Relaxed point defects in PAgN2 (I-42d)

Each is one defect in a periodic cell, named by the atoms that it adds and removes. Nearby atoms may have rearranged, and its site needn't be the most stable one. Unless it was free, the lattice is the bulk crystal's, which may come from another functional.

O in place of one N atom (Ag16N31OP16, charge -1), loosely relaxed in r2SCAN:
64
Lattice="-9.7365 0 0 0 -9.7365 0 -4.8682 -4.8682 7.4465" pbc="T T T"
Ag -7.337 -7.333 0.021
P -0.045 -4.852 0.009
Ag -2.457 -2.456 0.013
N -4.237 -8.533 0.945
N -5.467 -6.109 0.894
N -9.15 -3.664 0.937
N -4.306 -3.672 0.914
N -5.407 -1.216 0.902
N -0.688 -5.991 0.985
N -10.288 -1.217 0.99
O -9.237 -8.257 1.07
Ag -7.424 -9.74 1.739
Ag -2.3 -9.703 1.778
P -4.889 -7.319 1.842
Ag -7.289 -4.86 1.845
P -4.859 -2.434 1.844
P -9.798 -7.172 1.939
Ag -2.503 -4.85 1.878
P -9.733 -2.455 1.877
N -6.165 -7.905 2.707
N -10.995 -7.812 2.847
N -3.714 -6.722 2.813
N -10.934 -3.033 2.834
N -6.075 -3.01 2.782
N -8.506 -1.867 2.796
N -3.634 -1.877 2.774
N -8.597 -6.593 2.875
Ag -9.768 -9.724 3.647
P -7.284 -12.165 3.722
Ag -4.917 -9.786 3.651
P -7.35 -7.284 3.68
P -12.175 -2.452 3.732
P -2.495 -7.292 3.757
Ag -4.846 -4.854 3.758
Ag -9.775 -4.819 3.784
N -6.76 -6.065 4.53
N -6.707 -10.939 4.644
N -3.06 -8.586 4.6
N -7.915 -8.517 4.616
N -11.606 -10.972 4.666
N -11.674 -6.117 4.737
N -12.741 -3.663 4.672
N -7.852 -3.623 4.675
Ag -4.847 -7.488 5.457
P -7.282 -4.898 5.514
Ag -9.713 -12.122 5.588
P -12.21 -9.767 5.58
P -7.324 -9.732 5.558
Ag -9.757 -7.298 5.572
P -12.111 -4.823 5.657
Ag -4.875 -12.267 5.759
N -5.994 -4.442 6.411
N -10.784 -4.253 6.421
N -13.444 -10.334 6.513
N -8.545 -10.319 6.482
N -10.996 -9.165 6.507
N -6.132 -9.161 6.515
N -8.452 -5.482 6.511
P -4.941 -5.655 6.888
N -13.115 -5.128 6.878
Ag -7.22 -12.277 7.426
P -9.758 -9.75 7.42
Ag -12.178 -7.319 7.426
P -9.667 -4.879 7.425

O in place of one N atom (Ag16N31OP16, atomic moments summing to 0.7 μB), loosely relaxed in r2SCAN:
64
Lattice="-9.7365 0 0 0 -9.7365 0 -4.8682 -4.8682 7.4465" pbc="T T T"
Ag -7.324 -7.325 0.011
P -0.039 -4.861 0.006
N -4.233 -8.525 0.938
N -5.462 -6.105 0.903
N -9.155 -3.664 0.932
N -4.298 -3.669 0.919
N -5.416 -1.211 0.9
N -0.671 -6.015 0.972
N -10.312 -1.24 0.975
O -9.212 -8.29 1.068
Ag -7.389 -9.747 1.757
Ag -2.324 -9.701 1.821
P -4.883 -7.316 1.844
Ag -7.287 -4.866 1.846
P -4.859 -2.429 1.84
P -9.78 -7.194 1.931
Ag -2.489 -4.854 1.872
P -9.733 -2.474 1.886
N -6.151 -7.911 2.716
N -10.986 -7.832 2.843
N -3.708 -6.719 2.821
N -10.943 -3.031 2.835
N -6.076 -3.009 2.774
N -8.512 -1.861 2.788
N -3.637 -1.864 2.771
N -8.58 -6.605 2.873
P -2.445 -12.174 3.733
Ag -4.892 -9.782 3.668
Ag -9.76 -9.735 3.661
P -7.344 -7.303 3.68
Ag -4.846 -4.837 3.727
P -7.284 -2.43 3.713
P -2.482 -7.29 3.752
Ag -9.77 -4.824 3.772
N -6.706 -10.951 4.648
N -7.912 -8.528 4.617
N -6.723 -6.101 4.57
N -11.612 -10.949 4.656
N -3.074 -8.535 4.655
N -11.641 -6.099 4.705
N -12.751 -3.652 4.68
N -7.858 -3.639 4.653
Ag -4.928 -7.434 5.448
P -7.299 -4.899 5.51
Ag -9.717 -12.122 5.585
P -12.206 -9.754 5.591
P -7.321 -9.739 5.56
Ag -9.753 -7.308 5.576
P -12.104 -4.828 5.62
Ag -4.887 -12.235 5.731
N -6.002 -4.428 6.401
N -10.823 -4.245 6.444
N -13.432 -10.336 6.52
N -8.536 -10.323 6.49
N -10.985 -9.161 6.513
N -6.118 -9.148 6.507
N -8.466 -5.473 6.506
N -13.135 -5.241 6.817
P -4.972 -5.578 6.951
Ag -7.242 -12.252 7.442
P -9.75 -9.751 7.428
Ag -12.169 -7.336 7.433
Ag -7.353 -7.332 7.445
P -9.678 -4.87 7.431

O in place of one N atom (Ag32N63OP32, charge +1), loosely relaxed in r2SCAN:
128
Lattice="0 -9.7365 -7.4465 -9.7365 0 -7.4465 9.7365 0 -7.4465" pbc="T T T"
N -1.226 -7.896 -19.553
Ag 0.001 -4.872 -18.609
N -3.021 -8.52 -17.693
N 1.841 -8.528 -17.7
N -1.846 -6.083 -17.693
P -2.435 -9.735 -16.756
P 2.423 -4.876 -16.764
Ag -0.001 -7.303 -16.749
N -6.096 -9.132 -15.799
N -1.22 -9.149 -15.825
N 3.649 -9.148 -15.83
N -3.649 -5.452 -15.824
N 1.209 -5.457 -15.827
N -1.218 -4.276 -15.826
P -4.861 -9.735 -14.891
Ag -2.43 -7.298 -14.892
Ag 2.427 -7.304 -14.893
Ag 7.257 -7.294 -14.902
P -0.005 -4.867 -14.894
P 4.86 -4.872 -14.899
Ag 2.442 -2.453 -14.891
O -9.279 -8.521 -13.963
N -4.274 -8.519 -13.963
N 0.581 -8.52 -13.963
N 5.45 -8.519 -13.962
N -5.444 -6.078 -13.954
N -0.588 -6.079 -13.959
N 4.274 -6.088 -13.966
N -4.288 -3.647 -13.957
N 0.579 -3.634 -13.975
N -0.589 -1.192 -13.928
Ag 2.428 -9.734 -13.031
P -4.86 -7.303 -13.035
P -0.003 -7.301 -13.033
P 4.861 -7.301 -13.033
P 9.683 -7.253 -13.002
Ag -2.439 -4.869 -13.029
Ag 2.43 -4.869 -13.034
Ag 7.287 -4.853 -13.029
P 0.002 -2.439 -13.019
Ag 2.503 -0.043 -12.972
N -8.503 -6.768 -12.173
N -6.095 -7.907 -12.127
N -1.219 -7.889 -12.101
N 3.65 -7.89 -12.096
N -3.659 -6.721 -12.091
N 1.215 -6.715 -12.101
N 6.086 -6.714 -12.109
N -6.091 -3.007 -12.086
N -1.215 -3.018 -12.099
N 3.651 -3.021 -12.102
N -3.654 -1.848 -12.097
N 1.223 -1.833 -12.106
Ag -0.002 -9.735 -11.175
P -7.301 -7.322 -11.184
P -2.434 -7.304 -11.17
P 2.431 -7.298 -11.172
P 7.287 -7.299 -11.167
Ag -4.872 -4.865 -11.17
Ag -0.003 -4.869 -11.174
Ag 4.867 -4.865 -11.17
P -2.436 -2.433 -11.168
P 2.439 -2.435 -11.167
P 7.3 -2.437 -11.17
Ag -0.007 -0.014 -11.151
Ag 4.887 -0.008 -11.152
N -6.743 -6.087 -10.272
N -3.022 -8.519 -10.235
N 1.841 -8.512 -10.227
N -1.848 -6.089 -10.236
N 3.022 -6.084 -10.241
N -7.906 -3.652 -10.241
N -3.018 -3.651 -10.24
N 1.848 -3.651 -10.24
N 6.714 -3.651 -10.24
N -6.742 -1.216 -10.207
N -1.848 -1.213 -10.242
N 3.022 -1.219 -10.238
P 2.435 -9.717 -9.295
Ag -4.886 -7.296 -9.316
Ag -0.006 -7.289 -9.327
Ag 4.889 -7.294 -9.325
P -2.436 -4.869 -9.311
P 2.44 -4.866 -9.312
P 7.301 -4.864 -9.309
Ag -4.871 -2.437 -9.306
Ag -0.002 -2.433 -9.303
Ag 4.868 -2.436 -9.307
P 2.431 -0.004 -9.307
P 7.287 -0.003 -9.313
N -1.227 -9.142 -8.373
N -3.654 -5.454 -8.382
N 1.223 -5.468 -8.374
N -6.091 -4.295 -8.394
N -1.215 -4.284 -8.38
N 3.651 -4.28 -8.378
N -3.66 -0.581 -8.39
N 1.215 -0.586 -8.379
N 6.085 -0.588 -8.371
N -8.505 -0.535 -8.308
Ag 2.503 -7.259 -7.506
P 0.002 -4.863 -7.46
P 9.683 -0.048 -7.477
P 4.872 -4.862 -7.447
Ag -2.44 -2.432 -7.448
Ag 2.429 -2.433 -7.443
Ag 7.286 -2.448 -7.449
P -0.003 -0.001 -7.447
P 4.861 -0.001 -7.446
N -0.588 -6.111 -6.552
N -4.289 -3.656 -6.522
N 0.579 -3.67 -6.503
N -5.443 -1.224 -6.526
N -0.588 -1.224 -6.521
N 4.275 -1.215 -6.514
Ag 2.443 -4.848 -5.586
P -4.864 -2.44 -5.586
P -0.005 -2.435 -5.585
P 4.86 -2.43 -5.58
Ag -2.429 -0.003 -5.585
Ag 7.257 -0.008 -5.576
N -1.219 -3.025 -4.653
N -3.649 -1.849 -4.656
N 1.209 -1.844 -4.653
P 2.422 -2.426 -3.716
Ag 4.85 -0.006 -3.715
N -1.846 -1.219 -2.786
Ag 0.002 -2.429 -1.867

O in place of one N atom (Ag16N31OP16, charge +1), loosely relaxed in HSE06:
64
Lattice="-9.7365 0 0 0 -9.7365 0 -4.8682 -4.8682 7.4465" pbc="T T T"
P -4.859 -9.736 0.002
P -4.856 -4.868 0.004
Ag -7.303 -2.443 0.008
O -9.308 -8.526 0.929
N -4.267 -8.523 0.933
N -5.432 -6.083 0.938
N -0.595 -6.106 0.901
N -9.174 -3.654 0.931
N -4.271 -3.655 0.933
N -10.335 -1.204 0.95
N -5.433 -1.226 0.916
Ag -7.217 -9.778 1.917
Ag -2.463 -9.739 1.877
P -9.789 -7.254 1.89
P -4.855 -7.304 1.859
Ag -7.297 -4.854 1.852
Ag -2.443 -4.855 1.879
P -9.739 -2.437 1.868
P -4.854 -2.436 1.856
N -8.498 -6.772 2.717
N -10.957 -7.875 2.812
N -6.086 -7.903 2.768
N -3.652 -6.72 2.807
N -10.948 -3.015 2.805
N -6.078 -3.014 2.784
N -3.645 -1.854 2.795
N -8.509 -1.834 2.768
P -12.171 -12.168 3.731
Ag -9.745 -9.75 3.736
Ag -4.851 -9.741 3.741
P -12.186 -7.298 3.749
P -7.297 -7.326 3.703
Ag -9.752 -4.878 3.732
Ag -4.87 -4.863 3.72
P -7.297 -2.436 3.709
N -7.89 -8.53 4.634
N -6.734 -6.093 4.628
N -7.895 -3.66 4.623
N -6.72 -10.964 4.651
N -11.587 -10.949 4.66
N -12.759 -8.516 4.675
N -11.597 -6.083 4.683
N -12.758 -3.647 4.665
Ag -9.714 -12.163 5.566
Ag -4.871 -12.155 5.57
P -12.162 -9.735 5.596
P -7.301 -9.741 5.575
Ag -9.731 -7.307 5.589
Ag -4.876 -7.289 5.578
P -7.319 -4.874 5.555
P -12.165 -4.848 5.601
N -10.96 -14.002 6.542
N -13.377 -10.333 6.534
N -8.513 -10.314 6.511
N -10.946 -9.154 6.523
N -6.078 -9.153 6.497
N -8.526 -5.445 6.496
N -6.093 -4.292 6.492
N -13.371 -5.4 6.581
Ag -7.338 -12.165 7.43
Ag -12.088 -12.122 7.385
P -4.872 -9.735 7.435
Ag -7.32 -7.312 7.429
P -4.927 -4.921 7.41

O in place of one N atom (Ag16N31OP16, atomic moments summing to 0.7 μB), loosely relaxed in HSE06:
64
Lattice="-9.7365 0 0 0 -9.7365 0 -4.8682 -4.8682 7.4465" pbc="T T T"
Ag -7.32 -7.319 0.009
P -0.039 -4.863 0.007
N -4.244 -8.523 0.939
N -5.455 -6.1 0.905
N -9.16 -3.661 0.928
N -4.302 -3.669 0.919
N -5.409 -1.215 0.9
N -0.662 -6.018 0.975
N -10.304 -1.242 0.97
O -9.205 -8.294 1.076
Ag -7.382 -9.755 1.763
Ag -2.33 -9.7 1.821
P -4.885 -7.313 1.847
Ag -7.288 -4.866 1.849
P -4.859 -2.433 1.844
P -9.772 -7.196 1.933
Ag -2.486 -4.857 1.87
P -9.731 -2.474 1.887
N -6.151 -7.908 2.717
N -10.982 -7.829 2.84
N -3.707 -6.722 2.821
N -10.943 -3.028 2.831
N -6.077 -3.008 2.776
N -8.512 -1.864 2.791
N -3.636 -1.868 2.771
N -8.58 -6.604 2.877
Ag -4.894 -9.786 3.664
Ag -9.76 -9.734 3.669
P -7.344 -7.306 3.679
P -2.478 -7.288 3.75
Ag -4.851 -4.84 3.726
P -7.286 -2.434 3.715
P -2.443 -2.44 3.731
Ag -9.77 -4.822 3.773
N -6.713 -10.953 4.648
N -7.909 -8.528 4.617
N -6.729 -6.107 4.577
N -11.619 -10.948 4.654
N -3.067 -8.53 4.655
N -11.647 -6.094 4.704
N -12.749 -3.653 4.676
N -7.853 -3.646 4.653
Ag -4.936 -7.445 5.448
P -7.292 -4.9 5.517
Ag -9.718 -12.123 5.583
P -12.208 -9.752 5.59
P -7.322 -9.74 5.558
Ag -9.753 -7.308 5.573
P -12.104 -4.824 5.618
Ag -4.883 -12.228 5.716
N -6.002 -4.415 6.407
N -13.43 -10.331 6.524
N -8.536 -10.319 6.49
N -10.985 -9.162 6.508
N -6.119 -9.156 6.507
N -8.465 -5.472 6.504
N -10.827 -4.25 6.452
N -13.148 -5.243 6.799
P -4.979 -5.565 6.951
Ag -7.25 -12.241 7.446
P -9.752 -9.748 7.424
Ag -12.168 -7.336 7.435
Ag -7.352 -7.335 7.443
P -9.675 -4.873 7.432

O in place of one N atom (Ag16N31OP16, charge -1), loosely relaxed in HSE06:
64
Lattice="-9.7365 0 0 0 -9.7365 0 -4.8682 -4.8682 7.4465" pbc="T T T"
Ag -7.334 -7.33 0.022
P -0.048 -4.85 0.004
Ag -2.453 -2.456 0.007
N -4.24 -8.528 0.947
N -5.46 -6.105 0.898
N -9.158 -3.661 0.934
N -4.309 -3.674 0.912
N -5.401 -1.219 0.896
N -0.677 -5.99 0.986
N -10.277 -1.213 0.982
O -9.234 -8.258 1.083
Ag -7.417 -9.745 1.743
Ag -2.299 -9.703 1.78
P -4.89 -7.318 1.845
Ag -7.291 -4.859 1.848
P -4.857 -2.435 1.842
P -9.793 -7.169 1.944
Ag -2.501 -4.853 1.876
P -9.733 -2.451 1.875
N -6.167 -7.898 2.71
N -3.712 -6.727 2.814
N -10.934 -3.029 2.83
N -6.072 -3.009 2.778
N -8.505 -1.871 2.796
N -3.632 -1.882 2.77
N -10.993 -7.804 2.851
N -8.598 -6.59 2.883
Ag -4.915 -9.793 3.646
Ag -9.767 -9.725 3.655
P -7.353 -7.285 3.683
P -2.439 -2.455 3.729
P -7.283 -2.434 3.718
P -2.494 -7.29 3.762
Ag -4.851 -4.857 3.761
Ag -9.776 -4.815 3.787
N -6.767 -6.065 4.536
N -6.714 -10.943 4.639
N -3.058 -8.584 4.605
N -7.914 -8.517 4.618
N -11.616 -10.972 4.665
N -11.682 -6.114 4.742
N -12.734 -3.668 4.67
N -7.849 -3.628 4.673
Ag -4.86 -7.509 5.447
P -7.274 -4.893 5.521
Ag -9.714 -12.123 5.586
P -12.213 -9.768 5.582
P -7.325 -9.736 5.554
Ag -9.757 -7.296 5.573
Ag -4.872 -12.265 5.743
P -12.118 -4.824 5.665
N -5.99 -4.437 6.419
N -10.786 -4.262 6.425
N -13.443 -10.334 6.519
N -8.547 -10.315 6.481
N -10.996 -9.166 6.504
N -6.137 -9.168 6.512
N -8.449 -5.48 6.509
P -4.942 -5.665 6.871
N -13.124 -5.114 6.882
Ag -7.224 -12.268 7.426
P -9.76 -9.75 7.417
Ag -12.182 -7.315 7.424
P -9.66 -4.877 7.428
